Relaxed point defects in Mg2GeO4 (Imma)

Each is one defect in a periodic cell, named by the atoms that it adds and removes. Nearby atoms may have rearranged, and its site needn't be the most stable one. Unless it was free, the lattice is the bulk crystal's, which may come from another functional.

O in place of one Mg atom (Ge12Mg23O49, charge +2, atomic moments summing to 1.8 μB), loosely relaxed in r2SCAN:
84
Lattice="8.8362 2.9353 4.1777 8.8362 -2.9353 -4.1777 0 5.8706 -8.3555" pbc="T T T"
O 8.836 3 -10.759
Mg 8.836 1.544 -9.449
O 7.084 4.399 -8.475
O 10.588 4.399 -8.475
Ge 5.835 2.917 -8.367
Ge 11.838 2.916 -8.367
O 4.538 4.397 -8.396
O 13.134 4.397 -8.396
O 7.173 1.491 -8.341
O 10.499 1.491 -8.341
Mg 2.935 4.375 -7.203
Mg 14.737 4.375 -7.203
O 8.836 4.405 -6.789
O 5.889 2.876 -6.509
O 11.784 2.876 -6.508
O 5.89 5.92 -6.517
O 11.783 5.919 -6.517
Mg 4.401 1.478 -6.258
Mg 7.296 1.482 -6.3
Mg 10.376 1.482 -6.299
Mg 13.272 1.478 -6.258
O 8.836 0.197 -6.086
O 8.836 3.173 -6.072
O 8.836 5.652 -6.061
O 2.941 5.951 -6.06
O 14.731 5.951 -6.06
O 2.941 2.854 -6.016
O 14.731 2.854 -6.016
Mg 5.914 4.399 -5.325
Mg 11.759 4.399 -5.325
O 7.538 -1.469 -4.269
O 10.134 -1.469 -4.269
Ge 8.836 0.009 -4.244
O 4.269 1.469 -4.177
O 13.402 1.469 -4.177
O 7.559 1.577 -4.245
O 10.113 1.576 -4.245
Ge 2.964 2.936 -4.164
Ge 14.709 2.935 -4.165
O 4.284 4.404 -4.164
O 13.389 4.404 -4.164
O 7.556 7.232 -4.246
O 10.116 7.232 -4.247
O 7.546 4.403 -4.078
O 10.126 4.403 -4.078
Ge 8.836 2.966 -3.974
Ge 8.837 5.843 -3.982
Mg 5.901 1.495 -3.024
Mg 11.771 1.496 -3.024
O 8.836 -0.067 -2.405
O 2.967 -0.105 -2.316
O 14.705 -0.105 -2.317
O 2.97 3.04 -2.31
O 14.703 3.04 -2.311
Mg 7.369 -1.47 -2.179
Mg 10.303 -1.47 -2.179
O 8.836 3.014 -2.171
O 8.836 5.795 -2.178
Mg 7.354 4.407 -1.977
Mg 10.318 4.407 -1.977
O 5.896 -0.089 -1.891
O 11.776 -0.089 -1.89
O 5.898 3.023 -1.841
O 11.775 3.023 -1.841
Mg 2.978 1.467 -1.198
Mg 14.695 1.467 -1.198
Mg 8.836 1.389 -1.097
Ge 5.84 0.012 -0.023
Ge 11.833 0.012 -0.022
O 7.178 1.441 0.009
O 10.494 1.44 0.009
O 4.565 1.463 0.001
O 13.108 1.463 0.001
Ge 5.878 2.935 0.009
Ge 11.794 2.934 0.009
O 10.49 4.404 0.05
O 7.183 4.404 0.05
Mg 8.837 4.404 1.181
Mg 7.3 1.448 2.052
Mg 10.373 1.447 2.052
Mg 4.413 1.455 2.07
Mg 13.26 1.455 2.069
O 8.836 2.74 2.267
Ge 8.836 2.923 4.111

O in place of one Mg atom (Ge12Mg23O49, charge -2), loosely relaxed in r2SCAN:
84
Lattice="8.8362 2.9353 4.1777 8.8362 -2.9353 -4.1777 0 5.8706 -8.3555" pbc="T T T"
O 8.807 3.063 -10.663
Mg 10.303 4.41 -10.401
Mg 8.802 1.569 -9.416
O 7.087 1.429 -8.41
Ge 5.792 2.95 -8.407
Ge 11.808 2.93 -8.367
O 4.478 4.436 -8.438
O 7.042 4.445 -8.411
O 10.58 4.384 -8.392
O 13.147 4.425 -8.394
Ge 11.768 5.822 -8.355
O 10.453 1.447 -8.329
Mg 2.976 4.392 -7.161
Mg 14.704 4.378 -7.2
O 8.441 2.909 -6.818
O 5.839 2.878 -6.574
O 5.924 5.962 -6.564
O 11.876 2.835 -6.503
O 11.766 5.963 -6.497
Mg 7.269 1.425 -6.314
Mg 4.374 1.523 -6.281
Mg 10.359 1.489 -6.277
Mg 7.23 4.447 -6.28
Mg 4.432 7.294 -6.26
Mg 10.255 7.279 -6.273
O 14.706 2.829 -6.059
O 2.94 5.96 -6.071
O 14.681 5.967 -6.087
O 8.836 0.149 -6.03
O 2.906 2.851 -6.017
O 8.736 5.947 -5.949
O 9.436 3.189 -5.781
Mg 11.591 4.38 -5.406
Ge 8.821 -2.922 -4.158
O 7.508 -1.415 -4.184
O 10.125 -1.447 -4.165
Ge 8.846 0.023 -4.169
O 4.241 1.464 -4.185
O 13.399 1.462 -4.201
O 7.579 1.555 -4.233
Ge 14.651 2.95 -4.213
Ge 2.966 2.981 -4.169
O 4.188 4.393 -4.161
O 7.62 4.365 -4.159
O 13.322 4.388 -4.215
O 7.507 7.402 -4.15
O 10.138 7.374 -4.161
O 10.171 1.451 -4.103
Ge 8.849 5.899 -4.116
Ge 8.908 2.968 -4.006
O 10.218 4.49 -3.965
Mg 5.896 1.54 -3.079
Mg 11.816 1.482 -2.984
O 2.897 -0.095 -2.313
O 8.803 -0.066 -2.319
O 14.709 -0.069 -2.321
O 2.938 3.003 -2.287
O 14.652 3.016 -2.326
O 8.784 5.849 -2.251
O 8.834 3.034 -2.185
Mg 7.328 -1.441 -2.072
Mg 4.434 4.387 -2.145
Mg 7.339 4.434 -2.084
Mg 10.282 4.462 -1.978
O 11.801 -0.077 -1.877
O 5.841 -0.028 -1.928
O 5.899 3.033 -1.861
O 11.751 3.038 -1.838
Mg 2.924 1.45 -1.155
Mg 14.688 1.47 -1.153
Mg 8.828 1.423 -1.091
Ge 5.83 0.023 -0.053
O 4.556 1.497 -0.006
O 7.181 1.513 -0.007
O 10.461 1.463 0.015
O 13.07 1.477 0.005
Ge 5.89 2.95 -0.003
Ge 11.758 2.938 0.013
O 7.177 4.424 0.011
O 10.456 4.41 0.039
Mg 8.821 4.434 1.177
Mg 7.338 1.497 2.104
Mg 13.213 1.478 2.06
O 8.819 2.871 2.329

O in place of one Mg atom (Ge12Mg23O49, charge -4), loosely relaxed in r2SCAN:
84
Lattice="8.8362 2.9353 4.1777 8.8362 -2.9353 -4.1777 0 5.8706 -8.3555" pbc="T T T"
O 8.753 2.967 -10.723
Mg 13.186 4.397 -10.347
Mg 8.95 1.516 -9.52
Ge 10.934 5.738 -8.497
O 7.221 1.461 -8.406
Ge 5.845 2.926 -8.427
Ge 11.992 2.855 -8.364
O 13.382 4.052 -8.382
O 7.098 4.308 -8.376
O 4.511 4.358 -8.436
Ge 5.856 5.842 -8.366
O 10.527 1.345 -8.334
O 10.593 3.963 -8.168
Mg 8.793 4.417 -7.275
Mg 2.939 4.381 -7.218
Mg 14.819 4.355 -7.195
O 11.67 5.952 -6.744
O 5.866 2.843 -6.552
O 5.931 5.912 -6.541
O 11.924 2.72 -6.425
Mg 7.382 1.514 -6.342
Mg 10.364 1.482 -6.305
Mg 7.367 7.303 -6.272
O 8.829 0.118 -6.12
O 2.967 2.824 -6.081
O 8.868 2.877 -6.086
O 14.697 5.936 -6.098
O 14.784 2.783 -6.032
O 3.142 5.782 -6.011
O 8.847 5.927 -5.977
Mg 11.747 4.397 -5.516
Mg 5.88 4.392 -5.352
O 7.534 -1.499 -4.26
O 10.112 -1.462 -4.318
Ge 8.866 -0.042 -4.27
O 7.459 1.602 -4.343
Ge 8.87 -2.906 -4.17
O 13.439 1.419 -4.166
O 4.298 1.527 -4.213
O 10.165 1.481 -4.247
Ge 2.963 2.899 -4.182
Ge 8.833 2.928 -4.222
Ge 14.76 2.919 -4.204
O 7.53 4.409 -4.166
O 10.178 4.396 -4.196
O 13.411 4.386 -4.249
Ge 8.861 5.886 -4.17
O 7.557 7.313 -4.205
O 10.182 7.345 -4.213
O 4.343 4.234 -4.12
Mg 5.96 1.399 -3.056
Mg 11.748 1.418 -2.98
O 8.589 0.13 -2.554
O 8.86 3.02 -2.354
O 14.765 3.036 -2.376
O 2.979 -0.077 -2.299
O 14.706 -0.108 -2.297
O 2.959 2.957 -2.288
O 8.874 5.781 -2.312
Mg 7.494 -1.419 -2.054
Mg 4.46 4.301 -2.072
Mg 7.402 4.363 -2.091
Mg 10.358 4.368 -2.111
Mg 13.272 4.407 -2.134
O 5.923 2.967 -1.855
O 11.859 3.045 -1.944
O 5.879 -0.097 -1.83
O 11.799 -0.039 -1.699
Mg 8.781 1.454 -1.163
Mg 14.754 1.474 -1.201
Mg 2.954 1.428 -1.131
O 9.168 -0.086 -0.151
O 10.517 1.804 -0.059
O 7.132 1.512 0.014
O 13.37 1.816 0.027
Ge 5.879 2.891 0.023
Ge 11.942 2.938 -0.031
O 7.23 4.372 -0.001
O 10.518 4.428 -0.04
O 4.539 1.454 0.052
Mg 8.911 4.379 1.137
Mg 13.25 1.422 1.942
Mg 10.295 1.514 2.02
O 8.819 2.827 2.287

O in place of one Mg atom (Ge12Mg23O49, charge +1, atomic moments summing to 0.9 μB), loosely relaxed in r2SCAN:
84
Lattice="8.8362 2.9353 4.1777 8.8362 -2.9353 -4.1777 0 5.8706 -8.3555" pbc="T T T"
O 8.836 3.003 -10.757
Mg 8.837 1.547 -9.454
O 7.104 4.397 -8.457
O 10.568 4.397 -8.457
Ge 5.873 2.948 -8.38
Ge 11.8 2.949 -8.38
O 4.536 4.396 -8.402
O 13.137 4.396 -8.402
O 7.186 1.485 -8.339
O 10.488 1.484 -8.339
Mg 2.949 4.375 -7.206
Mg 14.723 4.375 -7.206
O 8.836 4.401 -6.764
O 5.88 2.868 -6.506
O 11.792 2.868 -6.506
O 5.89 5.935 -6.515
O 11.783 5.936 -6.516
Mg 4.403 1.482 -6.268
Mg 7.293 1.485 -6.297
Mg 10.379 1.485 -6.297
Mg 13.27 1.482 -6.269
O 8.836 0.194 -6.082
O 2.948 5.936 -6.079
O 14.724 5.936 -6.079
O 2.936 2.852 -6.019
O 14.737 2.851 -6.019
O 8.836 3.153 -6.041
O 8.836 5.662 -6.034
Mg 5.905 4.406 -5.341
Mg 11.767 4.406 -5.341
O 7.541 -1.469 -4.258
O 10.131 -1.469 -4.258
Ge 8.836 0.01 -4.237
O 4.261 1.473 -4.184
O 13.413 1.473 -4.184
O 7.551 1.572 -4.239
O 10.121 1.571 -4.239
Ge 2.963 2.946 -4.165
Ge 14.71 2.948 -4.164
O 4.272 4.411 -4.172
O 13.4 4.411 -4.172
O 7.552 7.236 -4.241
O 10.121 7.236 -4.241
O 7.546 4.402 -4.077
O 10.126 4.402 -4.077
Ge 8.836 2.958 -3.984
Ge 8.837 5.849 -3.99
Mg 5.887 1.494 -3.025
Mg 11.786 1.494 -3.025
O 8.836 -0.072 -2.403
O 2.957 -0.099 -2.318
O 14.715 -0.099 -2.318
O 2.968 3.033 -2.307
O 14.705 3.033 -2.306
O 8.837 3.014 -2.18
O 8.837 5.793 -2.184
Mg 7.358 -1.473 -2.133
Mg 10.315 -1.473 -2.133
Mg 7.354 4.406 -1.981
Mg 10.319 4.406 -1.98
O 5.886 -0.078 -1.906
O 11.787 -0.078 -1.906
O 5.899 3.027 -1.846
O 11.773 3.026 -1.847
Mg 2.985 1.462 -1.187
Mg 14.687 1.462 -1.186
Mg 8.836 1.384 -1.103
Ge 5.879 -0.021 -0.029
Ge 11.794 -0.022 -0.029
O 7.191 1.448 0.007
O 10.482 1.449 0.007
O 4.584 1.457 -0.006
O 13.088 1.458 -0.006
Ge 5.88 2.925 0.006
Ge 11.792 2.927 0.006
O 7.183 4.406 0.045
O 10.488 4.406 0.045
Mg 8.836 4.405 1.18
Mg 7.3 1.447 2.053
Mg 10.373 1.447 2.053
Mg 4.409 1.45 2.062
Mg 13.264 1.45 2.062
O 8.836 2.745 2.271
Ge 8.836 2.921 4.119

O in place of one Mg atom (Ge12Mg23O49, charge -1, atomic moments summing to 0.9 μB), loosely relaxed in r2SCAN:
84
Lattice="8.8362 2.9353 4.1777 8.8362 -2.9353 -4.1777 0 5.8706 -8.3555" pbc="T T T"
O 8.815 3.065 -10.669
Mg 10.305 4.419 -10.407
Mg 8.808 1.541 -9.46
O 7.115 1.417 -8.401
Ge 11.786 2.936 -8.367
Ge 5.83 2.956 -8.392
O 4.508 4.421 -8.413
O 7.082 4.447 -8.357
O 10.561 4.391 -8.394
O 13.123 4.419 -8.374
O 10.437 1.434 -8.332
Ge 11.759 5.831 -8.35
Mg 2.979 4.405 -7.165
Mg 14.702 4.394 -7.203
O 8.571 2.782 -6.907
O 11.791 2.831 -6.474
O 5.926 2.876 -6.539
O 5.897 5.987 -6.547
O 11.767 5.959 -6.486
Mg 7.258 1.373 -6.307
Mg 10.385 1.414 -6.281
Mg 4.395 1.522 -6.263
Mg 4.414 7.312 -6.254
Mg 10.255 7.275 -6.275
Mg 7.122 4.503 -6.201
O 14.691 2.845 -6.058
O 2.929 5.964 -6.068
O 14.706 5.97 -6.067
O 8.834 0.141 -6.039
O 2.925 2.855 -6.029
O 9.313 3.331 -5.926
O 8.705 5.936 -5.95
Mg 11.683 4.401 -5.365
O 7.584 1.565 -4.252
Ge 8.82 -2.92 -4.161
O 7.504 -1.413 -4.183
O 10.126 -1.436 -4.173
Ge 8.831 0.006 -4.179
O 4.249 1.466 -4.186
O 10.145 1.514 -4.184
O 13.388 1.473 -4.206
Ge 14.661 2.943 -4.208
Ge 2.974 2.974 -4.175
O 7.604 4.345 -4.165
O 13.359 4.415 -4.183
O 10.136 7.358 -4.165
O 4.173 4.415 -4.148
Ge 8.841 5.903 -4.12
O 7.509 7.398 -4.146
Ge 8.894 2.963 -3.976
O 10.192 4.433 -4.025
Mg 5.892 1.531 -3.064
Mg 11.801 1.493 -2.996
O 2.903 -0.1 -2.311
O 14.699 -0.062 -2.324
O 8.815 -0.042 -2.335
O 2.953 2.984 -2.29
O 14.648 3.007 -2.323
O 8.794 5.827 -2.27
O 8.831 3.028 -2.169
Mg 7.345 -1.436 -2.056
Mg 4.423 4.396 -2.138
Mg 7.33 4.435 -2.076
Mg 10.297 4.453 -1.997
O 11.791 -0.064 -1.877
O 5.861 -0.037 -1.906
O 5.894 3.036 -1.862
O 11.758 3.04 -1.841
Mg 2.932 1.438 -1.153
Mg 8.825 1.42 -1.071
Mg 14.675 1.464 -1.147
Ge 5.836 0.03 -0.039
O 4.557 1.497 -0.005
O 7.173 1.516 0.001
O 10.46 1.463 0.022
O 13.068 1.475 0.013
Ge 11.762 2.932 0.014
Ge 5.879 2.956 -0.005
O 7.174 4.429 0.007
O 10.467 4.414 0.028
Mg 8.826 4.42 1.161
Mg 7.326 1.518 2.104
Mg 13.222 1.474 2.069
O 8.822 2.867 2.331

O in place of one Mg atom (Ge12Mg23O49, charge -3, atomic moments summing to 0.9 μB), loosely relaxed in r2SCAN:
84
Lattice="8.8362 2.9353 4.1777 8.8362 -2.9353 -4.1777 0 5.8706 -8.3555" pbc="T T T"
O 8.735 2.958 -10.724
Mg 13.188 4.394 -10.365
Mg 8.939 1.499 -9.531
Ge 11.064 5.753 -8.475
O 7.22 1.459 -8.4
Ge 5.856 2.92 -8.421
Ge 11.968 2.86 -8.378
O 13.326 4.104 -8.382
O 7.119 4.318 -8.391
O 4.525 4.358 -8.432
Ge 5.853 5.843 -8.369
O 10.529 1.354 -8.342
O 10.566 4.008 -8.199
Mg 8.79 4.387 -7.271
Mg 2.943 4.381 -7.219
Mg 14.801 4.356 -7.213
O 11.674 5.952 -6.716
O 5.881 2.837 -6.546
O 5.933 5.919 -6.544
O 11.896 2.731 -6.445
Mg 7.381 1.486 -6.322
Mg 10.359 1.467 -6.302
Mg 7.358 7.32 -6.269
O 8.839 0.108 -6.101
O 2.969 2.825 -6.076
O 8.859 2.855 -6.081
O 14.688 5.93 -6.095
O 14.776 2.795 -6.04
O 3.124 5.792 -6.019
O 8.859 5.94 -6.038
Mg 11.774 4.387 -5.494
Mg 5.876 4.393 -5.363
O 10.116 -1.465 -4.286
O 7.5 1.537 -4.283
Ge 8.869 -2.909 -4.164
O 7.533 -1.477 -4.237
Ge 8.881 -0.047 -4.245
O 13.437 1.429 -4.175
O 4.3 1.516 -4.214
O 10.166 1.464 -4.224
Ge 2.964 2.893 -4.182
Ge 8.843 2.923 -4.226
Ge 14.763 2.914 -4.208
O 7.539 4.402 -4.194
O 10.175 4.399 -4.216
O 13.415 4.383 -4.236
Ge 8.858 5.879 -4.198
O 7.555 7.295 -4.222
O 10.178 7.334 -4.216
O 4.333 4.247 -4.13
Mg 5.931 1.415 -3.048
Mg 11.77 1.431 -2.99
O 8.623 0.082 -2.471
O 8.863 3.037 -2.366
O 14.758 3.03 -2.373
O 2.984 -0.069 -2.294
O 14.707 -0.101 -2.305
O 2.965 2.963 -2.294
O 8.873 5.777 -2.335
Mg 7.425 -1.464 -2.097
Mg 4.458 4.318 -2.078
Mg 7.395 4.38 -2.105
Mg 10.356 4.384 -2.117
Mg 13.268 4.402 -2.132
O 5.93 2.975 -1.857
O 11.836 3.039 -1.922
O 5.885 -0.095 -1.838
O 11.802 -0.03 -1.72
Mg 8.774 1.513 -1.176
Mg 14.745 1.477 -1.191
Mg 2.953 1.441 -1.123
O 9.201 -0.085 -0.212
O 4.558 1.462 0.038
O 7.154 1.506 0.014
O 10.488 1.755 -0.023
O 13.322 1.781 0.024
Ge 5.888 2.906 0.019
Ge 11.92 2.943 -0.019
O 7.24 4.375 -0.009
O 10.513 4.413 -0.036
Mg 8.904 4.385 1.146
Mg 13.253 1.43 1.956
Mg 10.315 1.541 2.064
O 8.819 2.836 2.301

O in place of one Ge atom (Ge11Mg24O49, charge -2), loosely relaxed in r2SCAN:
84
Lattice="8.8362 2.9353 4.1777 8.8362 -2.9353 -4.1777 0 5.8706 -8.3555" pbc="T T T"
O 8.996 2.919 -10.654
Mg 8.824 1.369 -9.455
O 10.481 1.481 -8.364
Ge 5.896 2.936 -8.371
Ge 11.761 2.967 -8.364
O 4.57 4.381 -8.395
O 7.211 4.377 -8.411
O 10.456 4.409 -8.382
O 7.185 1.467 -8.346
O 13.062 4.415 -8.337
O 0.352 5.569 -7.927
Mg 3.028 4.426 -7.151
Mg 8.827 4.424 -7.213
Mg 14.684 4.366 -7.187
O 5.882 5.938 -6.557
O 5.876 2.876 -6.508
O 11.773 2.864 -6.507
O 11.76 5.983 -6.472
Mg 10.299 1.48 -6.253
Mg 13.244 1.469 -6.271
Mg 7.366 1.479 -6.248
O 8.844 0.125 -6.083
O 2.947 2.853 -6.055
O 8.829 2.88 -6.069
O 14.749 5.943 -6.057
O 14.693 2.832 -6.016
O 8.874 5.926 -6.009
O 2.965 5.983 -6.045
Mg 11.721 4.411 -5.331
Mg 5.92 4.458 -5.327
O 7.187 6.885 -4.273
Ge 8.843 -0.081 -4.197
O 4.28 1.476 -4.203
O 7.555 1.511 -4.194
O 13.385 1.454 -4.188
O 10.151 1.612 -4.207
Ge 2.96 2.936 -4.196
Ge 8.836 2.924 -4.166
Ge 14.695 2.918 -4.175
O 4.251 4.43 -4.194
O 13.394 4.413 -4.183
Ge 8.65 5.828 -4.168
O 7.405 -1.211 -4.141
O 10.434 -0.979 -4.112
O 7.495 4.275 -4.147
O 10.114 4.452 -4.147
O 10.082 7.325 -3.999
Mg 5.944 1.437 -3.042
Mg 11.726 1.417 -3.043
O 2.961 3.053 -2.363
O 2.966 -0.067 -2.321
O 8.845 -0.078 -2.264
O 14.702 -0.078 -2.327
O 8.837 3.017 -2.273
O 14.707 3.037 -2.333
O 8.775 5.752 -2.291
Mg 7.375 -1.466 -2.199
Mg 10.369 -1.394 -2.184
Mg 7.339 4.361 -2.074
Mg 10.292 4.399 -2.101
Mg 13.25 4.403 -2.1
O 5.874 -0.098 -1.867
O 5.863 3.001 -1.867
O 11.785 3.012 -1.87
O 11.836 -0.065 -1.82
Mg 2.946 1.515 -1.186
Mg 14.773 1.478 -1.159
Mg 8.838 1.476 -1.11
Ge 5.899 0.015 -0.032
Ge 11.784 0.017 0.012
O 4.575 1.464 -0.003
O 7.168 1.454 -0.021
O 10.513 1.458 -0.012
O 13.11 1.479 0.021
Ge 5.885 2.922 0.001
Ge 11.787 2.938 -0.005
O 7.167 4.418 -0.014
O 10.494 4.433 -0.032
Mg 8.833 4.404 1.163
O 8.829 2.778 1.989
Mg 4.442 1.477 2.095
Mg 10.24 1.547 2.088
Mg 13.258 1.469 2.074
Mg 7.398 1.535 2.157

O in place of one Ge atom (Ge11Mg24O49, charge -4), loosely relaxed in r2SCAN:
84
Lattice="8.8362 2.9353 4.1777 8.8362 -2.9353 -4.1777 0 5.8706 -8.3555" pbc="T T T"
O 8.853 2.832 -10.928
Mg 8.835 1.429 -9.519
O 8.823 3.358 -9.488
O 7.147 1.44 -8.367
O 10.522 1.441 -8.367
Ge 5.867 2.967 -8.368
Ge 11.805 2.967 -8.368
O 4.517 4.404 -8.388
O 13.153 4.404 -8.388
O 7.064 4.463 -8.279
O 10.607 4.463 -8.285
Mg 8.837 4.342 -7.356
Mg 2.873 4.401 -7.229
Mg 14.796 4.4 -7.23
O 5.866 2.852 -6.505
O 11.804 2.854 -6.505
O 5.817 5.998 -6.525
O 11.853 5.997 -6.528
Mg 7.364 1.461 -6.283
Mg 10.305 1.462 -6.283
O 8.835 0.092 -6.114
O 2.969 2.846 -6.063
O 8.835 2.839 -6.131
O 14.701 2.846 -6.064
O 8.834 5.843 -6.132
O 2.929 5.957 -6.047
O 14.745 5.957 -6.049
Mg 5.971 4.467 -5.369
Mg 11.699 4.47 -5.366
O 7.342 6.973 -4.295
O 10.332 6.973 -4.296
Ge 8.838 -0.091 -4.212
O 4.29 1.467 -4.222
O 7.534 1.533 -4.239
O 10.135 1.531 -4.238
O 13.38 1.467 -4.222
Ge 2.978 2.942 -4.214
Ge 8.835 2.918 -4.212
Ge 14.692 2.942 -4.214
O 7.535 4.303 -4.18
O 10.136 4.298 -4.18
O 4.294 4.422 -4.201
O 13.377 4.422 -4.202
Ge 8.837 5.929 -4.233
O 7.336 -1.129 -4.144
O 10.337 -1.13 -4.144
Mg 5.957 1.419 -3.059
Mg 11.714 1.42 -3.059
O 2.977 -0.064 -2.357
O 14.695 -0.063 -2.357
O 2.979 3.028 -2.363
O 14.69 3.027 -2.363
O 8.836 -0.04 -2.299
O 8.835 2.997 -2.289
O 8.834 5.746 -2.313
Mg 7.404 -1.495 -2.182
Mg 10.267 -1.497 -2.179
Mg 4.43 -1.451 -2.11
Mg 13.241 -1.45 -2.111
Mg 4.422 4.402 -2.12
Mg 7.368 4.391 -2.141
Mg 10.302 4.392 -2.142
Mg 13.247 4.402 -2.121
O 5.864 -0.091 -1.861
O 11.808 -0.09 -1.862
O 5.876 3.009 -1.898
O 11.793 3.01 -1.898
Mg 2.899 1.483 -1.193
Mg 14.772 1.483 -1.192
Mg 8.835 1.481 -1.093
O 7.158 4.425 -0.058
O 10.512 4.425 -0.058
Ge 5.836 0.014 -0.011
Ge 11.835 0.015 -0.012
O 4.539 1.488 -0.025
O 7.126 1.454 -0.048
O 10.545 1.454 -0.047
O 13.132 1.489 -0.025
Ge 5.885 2.93 -0.027
Ge 11.786 2.93 -0.028
Mg 8.835 4.396 1.1
O 8.836 2.73 1.825
Mg 7.411 1.501 2.112
Mg 10.259 1.5 2.112

O in place of one Ge atom (Ge11Mg24O49, charge -6), loosely relaxed in r2SCAN:
84
Lattice="8.8362 2.9353 4.1777 8.8362 -2.9353 -4.1777 0 5.8706 -8.3555" pbc="T T T"
Mg 7.251 4.032 -10.956
O 8.769 3.111 -10.234
Mg 8.837 1.449 -9.485
O 10.56 1.431 -8.366
Ge 11.804 2.953 -8.399
O 10.509 4.411 -8.367
O 13.064 4.378 -8.401
Ge 5.901 5.865 -8.358
Ge 11.785 5.861 -8.359
O 15.491 5.853 -8.358
O 7.209 1.445 -8.279
Ge 5.899 2.968 -8.265
O 4.519 4.373 -8.293
O 7.124 4.41 -8.23
Mg 8.849 4.37 -7.299
Mg 14.801 4.46 -7.294
Mg 2.868 4.373 -7.203
O 11.851 2.848 -6.531
O 11.775 5.944 -6.507
O 5.819 6.053 -6.549
O 5.941 2.88 -6.392
Mg 10.384 1.452 -6.288
Mg 4.502 1.44 -6.218
Mg 7.439 1.479 -6.224
Mg 13.208 7.297 -6.199
Mg 10.185 7.367 -6.217
O 8.906 0.108 -6.096
O 8.99 2.845 -6.137
O 8.875 5.837 -6.077
O 2.921 5.951 -6.077
O 3.036 2.826 -6.026
O 14.752 2.881 -6.026
O 14.599 5.863 -5.893
Mg 11.858 4.41 -5.352
Mg 6.172 4.669 -5.247
O 13.409 1.486 -4.286
O 7.125 6.386 -4.275
Ge 8.854 0.023 -4.158
O 4.342 1.432 -4.158
O 10.319 1.533 -4.237
O 7.74 1.673 -4.227
Ge 3.067 2.929 -4.183
Ge 9.049 2.927 -4.185
Ge 14.745 2.93 -4.178
O 4.341 4.428 -4.207
Ge 8.859 5.832 -4.209
O 10.23 7.054 -4.222
O 10.228 -1.197 -4.144
O 7.121 -0.53 -4.083
O 7.742 4.182 -4.138
O 10.318 4.321 -4.132
O 13.407 4.373 -4.078
Mg 6.168 1.193 -3.114
Mg 11.857 1.447 -3.015
O 14.597 -0.005 -2.476
O 2.925 -0.093 -2.29
O 8.883 0.024 -2.29
O 3.036 3.032 -2.341
O 14.753 2.971 -2.329
O 8.907 5.747 -2.271
Mg 10.183 -1.511 -2.151
Mg 13.208 -1.437 -2.168
O 8.993 3.011 -2.233
Mg 4.501 4.418 -2.145
Mg 7.438 4.38 -2.142
Mg 10.386 4.405 -2.079
O 5.942 2.977 -1.972
O 11.776 -0.084 -1.856
O 5.818 -0.191 -1.812
O 11.852 3.008 -1.836
Mg 2.864 1.484 -1.165
Mg 14.808 1.388 -1.067
Mg 8.851 1.487 -1.071
O 7.129 1.449 -0.131
O 4.517 1.485 -0.074
Ge 5.899 2.887 -0.1
O 7.209 4.412 -0.084
O 10.512 1.447 0
O 13.061 1.477 0.035
Ge 11.805 2.907 0.034
O 10.561 4.426 -0.001
Mg 8.838 4.404 1.121
O 8.775 2.75 1.881
Mg 7.252 1.823 2.585

O in place of one Ge atom (Ge11Mg24O49, charge -1, atomic moments summing to 0.8 μB), loosely relaxed in r2SCAN:
84
Lattice="8.8362 2.9353 4.1777 8.8362 -2.9353 -4.1777 0 5.8706 -8.3555" pbc="T T T"
O 8.989 2.867 -10.712
Mg 8.826 1.347 -9.465
O 7.191 1.47 -8.359
O 10.47 1.478 -8.368
Ge 5.896 2.937 -8.375
Ge 11.759 2.961 -8.36
O 4.579 4.39 -8.393
O 7.216 4.383 -8.41
O 10.453 4.414 -8.391
O 13.055 4.423 -8.35
O 0.5 5.604 -7.922
Mg 8.831 4.426 -7.209
Mg 14.678 4.369 -7.186
Mg 3.068 4.424 -7.126
O 5.874 2.872 -6.513
O 11.773 2.868 -6.507
O 5.873 5.932 -6.539
O 11.765 5.974 -6.473
Mg 7.359 1.49 -6.262
Mg 10.303 1.486 -6.257
Mg 13.244 1.472 -6.273
Mg 7.34 7.355 -6.169
O 8.833 0.137 -6.088
O 8.832 2.88 -6.065
O 14.743 5.95 -6.059
O 14.699 2.829 -6.016
O 2.944 2.851 -6.044
O 2.954 5.992 -6.042
O 8.866 5.954 -6.007
Mg 5.91 4.428 -5.329
Mg 11.726 4.407 -5.327
O 7.393 -1.214 -4.172
O 10.386 -1.043 -4.167
Ge 8.818 -0.067 -4.211
O 4.269 1.474 -4.191
O 7.55 1.505 -4.196
O 13.395 1.455 -4.184
O 10.156 1.576 -4.202
Ge 2.958 2.947 -4.19
Ge 8.845 2.907 -4.174
Ge 14.692 2.93 -4.176
O 4.254 4.43 -4.197
O 10.105 4.441 -4.152
O 13.393 4.416 -4.187
Ge 8.633 5.806 -4.164
O 7.235 6.944 -4.235
O 7.494 4.277 -4.149
O 10.128 7.334 -3.987
Mg 5.934 1.447 -3.044
Mg 11.745 1.453 -3.035
O 2.958 3.053 -2.357
O 2.94 -0.068 -2.31
O 8.836 -0.109 -2.293
O 14.717 -0.075 -2.31
O 8.836 3.009 -2.289
O 14.706 3.039 -2.337
O 8.781 5.731 -2.299
Mg 7.349 -1.467 -2.22
Mg 10.365 -1.395 -2.189
Mg 4.419 -1.46 -2.097
Mg 13.268 -1.451 -2.082
Mg 7.336 4.351 -2.068
Mg 10.295 4.394 -2.102
Mg 13.248 4.406 -2.099
O 5.878 -0.082 -1.858
O 5.866 2.997 -1.853
O 11.782 3.019 -1.858
O 11.814 -0.053 -1.829
Mg 8.835 1.449 -1.155
Mg 2.986 1.524 -1.187
Mg 14.732 1.494 -1.154
Ge 5.912 0.009 -0.021
Ge 11.772 0.019 0.013
O 4.594 1.469 0.01
O 7.202 1.465 0.013
O 10.472 1.475 0.016
O 13.077 1.486 0.023
Ge 5.888 2.926 0.011
Ge 11.775 2.95 0.001
O 7.174 4.413 -0.007
O 10.479 4.436 -0.021
Mg 8.828 4.476 1.125
O 8.829 2.788 1.995
Mg 10.292 1.489 2.114
